Relaxed structures: Fm-3m Cu(100) on Im-3m Li(100)

2 cells of Cu(100) on 1 of Li(100), with [010] along [001]; the film is strained by −2.7% and −2.7% in the plane and +3.3% along its normal. The learned potential PET-MAD placed the film on the substrate, for up to three pairs of terminations. DFT then relaxed up to 6 Å on each side of the interface, with the rest of the substrate held and the rest of the film rigid, and the same atoms of each slab alone.

The interface (Cu14Li7), relaxed in r2SCAN+rVV10:
21
Lattice="3.4739 0 0 0 3.4739 0 0 0 35.84" pbc="T T F"
Li 0.001 0.014 6.789
Li 1.738 1.748 8.639
Li 0 0.004 10.316
Li 1.737 1.737 12.002
Li 3.473 3.471 13.651
Li 1.727 1.728 15.754
Li 3.462 3.464 16.401
Cu 3.462 1.728 18.15
Cu 1.725 3.465 18.15
Cu 1.724 1.728 19.991
Cu 3.462 3.465 19.996
Cu 3.461 1.728 21.82
Cu 1.724 3.465 21.82
Cu 1.724 1.728 23.649
Cu 3.461 3.465 23.649
Cu 3.461 1.729 25.466
Cu 1.724 3.466 25.466
Cu 1.722 1.727 27.296
Cu 3.459 3.464 27.296
Cu 3.459 1.727 29.078
Cu 1.722 3.464 29.078

The slab of Im-3m Li(100) alone (Li7), relaxed in r2SCAN+rVV10:
7
Lattice="3.4739 0 0 0 3.4739 0 0 0 24" pbc="T T F"
Li 0.001 0.014 6.79
Li 1.738 1.748 8.639
Li 0 0.004 10.316
Li 1.737 1.737 12.002
Li 0.001 3.47 13.658
Li 1.739 1.73 15.411
Li 0.004 3.465 17.285

The strained slab of Fm-3m Cu(100) alone (Cu14), relaxed in r2SCAN+rVV10:
14
Lattice="3.4739 0 0 0 3.4739 0 0 0 24" pbc="T T F"
Cu 3.458 1.73 6.572
Cu 1.72 3.467 6.57
Cu 1.719 1.73 8.355
Cu 3.456 3.466 8.353
Cu 3.462 1.727 10.183
Cu 1.725 3.464 10.186
Cu 1.726 1.727 12.001
Cu 3.463 3.464 12.001
Cu 3.463 1.728 13.817
Cu 1.726 3.465 13.817
Cu 1.724 1.726 15.647
Cu 3.46 3.463 15.647
Cu 3.46 1.725 17.43
Cu 1.724 3.462 17.43
